Relaxed structures from a DFT study of Mo(CO)4 adsorbed on Mo(321)

They can include metastable forms and reference structures, such as a clean host or a free molecule. Learned potentials proposed many of the starting structures, and made any amorphous part.

A slab (C4Mo67O4), relaxed in rev-vdW-DF2 with the first 30 atoms held:
75
Lattice="9.9571 0 0 -1.9914 11.1768 0 0 0 25" pbc="T T F"
Mo 0 0 6
Mo 7.966 1.863 6
Mo 5.974 3.726 6
Mo 3.983 5.588 6
Mo 1.991 7.451 6
Mo 0 9.314 6
Mo 2.987 0.532 6.841
Mo 0.996 2.395 6.841
Mo 8.961 4.258 6.841
Mo 6.97 6.121 6.841
Mo 4.978 7.983 6.841
Mo 2.987 9.846 6.841
Mo 5.974 1.065 7.683
Mo 3.983 2.927 7.683
Mo 1.991 4.79 7.683
Mo 0 6.653 7.683
Mo 7.966 8.516 7.683
Mo 5.974 10.379 7.683
Mo 8.961 1.597 8.525
Mo 6.97 3.46 8.525
Mo 4.978 5.322 8.525
Mo 2.987 7.185 8.525
Mo 0.996 9.048 8.525
Mo -0.996 10.911 8.525
Mo 3.983 0.266 9.366
Mo 1.991 2.129 9.366
Mo 0 3.992 9.366
Mo 7.966 5.854 9.366
Mo 5.974 7.717 9.366
Mo 3.983 9.58 9.366
Mo 6.983 0.798 10.237
Mo 5.008 2.651 10.222
Mo 2.998 4.517 10.175
Mo 1.01 6.382 10.211
Mo -0.991 8.257 10.21
Mo 6.984 10.107 10.23
Mo 4.009 6.904 11.03
Mo 0.03 1.293 11.068
Mo 8.013 3.174 11.092
Mo 6.015 5.063 11.091
Mo 2.029 8.779 11.064
Mo 0.039 10.627 11.068
Mo 5.016 0.002 11.944
Mo 2.999 1.82 11.861
Mo 1.014 3.704 11.9
Mo -0.929 5.603 11.871
Mo 7.023 7.449 11.922
Mo 4.998 9.282 11.924
Mo 3.979 4.189 12.658
Mo 2.011 6.136 12.684
Mo 0.058 8.014 12.731
Mo 7.978 0.482 12.802
Mo 6.02 2.405 12.832
Mo 7.946 9.813 12.808
Mo 0.996 1.048 13.483
Mo 9.039 2.963 13.487
Mo 7.087 4.831 13.543
Mo 2.957 8.626 13.486
Mo 0.942 10.376 13.506
Mo 4.766 6.646 13.558
Mo 0.049 5.434 14.248
Mo 3.906 1.605 14.301
Mo 2.086 3.431 14.264
Mo 8.035 7.114 14.281
Mo 5.9 8.985 14.341
Mo 4.076 10.905 14.333
C 3.256 5.355 14.536
Mo 5.034 4.253 15.182
O 2.02 5.366 15.216
C 6.202 6.048 15.164
C 5.536 2.35 15.542
O 6.53 7.235 15.766
O 5.69 1.136 15.921
C 4.481 4.715 17.088
O 4.165 4.977 18.164

A slab (C4Mo67O4), relaxed in rev-vdW-DF2 with the first 30 atoms held:
75
Lattice="9.9571 0 0 -1.9914 11.1768 0 0 0 25" pbc="T T F"
Mo 0 0 6
Mo 7.966 1.863 6
Mo 5.974 3.726 6
Mo 3.983 5.588 6
Mo 1.991 7.451 6
Mo 0 9.314 6
Mo 2.987 0.532 6.841
Mo 0.996 2.395 6.841
Mo 8.961 4.258 6.841
Mo 6.97 6.121 6.841
Mo 4.978 7.983 6.841
Mo 2.987 9.846 6.841
Mo 5.974 1.065 7.683
Mo 3.983 2.927 7.683
Mo 1.991 4.79 7.683
Mo 0 6.653 7.683
Mo 7.966 8.516 7.683
Mo 5.974 10.379 7.683
Mo 8.961 1.597 8.525
Mo 6.97 3.46 8.525
Mo 4.978 5.322 8.525
Mo 2.987 7.185 8.525
Mo 0.996 9.048 8.525
Mo -0.996 10.911 8.525
Mo 3.983 0.266 9.366
Mo 1.991 2.129 9.366
Mo 0 3.992 9.366
Mo 7.966 5.854 9.366
Mo 5.974 7.717 9.366
Mo 3.983 9.58 9.366
Mo 6.98 0.79 10.177
Mo 4.992 2.659 10.204
Mo 2.99 4.534 10.207
Mo 1.008 6.382 10.229
Mo 6.999 10.102 10.213
Mo -0.987 8.257 10.253
Mo 7.99 3.18 11.021
Mo 0.042 1.325 11.085
Mo 6.017 5.05 11.058
Mo 4.018 6.903 11.059
Mo 2.023 8.743 11.066
Mo 0.049 10.624 11.083
Mo 3.056 1.881 11.864
Mo 1.046 3.726 11.919
Mo -0.974 5.551 11.918
Mo 5.002 9.275 11.886
Mo 2.994 11.158 11.897
Mo 6.995 7.465 11.961
Mo 7.939 0.462 12.639
Mo 5.992 2.409 12.674
Mo 4.041 4.286 12.73
Mo 1.971 6.08 12.805
Mo 0.021 7.912 12.79
Mo 8.031 9.865 12.942
Mo 1.15 1.144 13.528
Mo 8.752 2.905 13.542
Mo 6.946 4.895 13.483
Mo 4.919 6.635 13.505
Mo 2.972 8.504 13.472
Mo 1.087 10.425 13.487
Mo 4.06 1.725 14.263
Mo 2.06 3.387 14.294
Mo -0.09 5.244 14.342
Mo 8.056 7.168 14.325
Mo 4.055 10.883 14.278
Mo 5.734 8.986 14.383
C 7.233 1.613 14.559
Mo 9.016 0.528 15.085
C 7.669 9.675 15.061
C 0.209 2.312 15.174
O 6.008 1.625 15.259
O 0.546 3.5 15.77
O 7.527 8.566 15.796
C 8.458 0.389 17.046
O 8.123 0.3 18.146
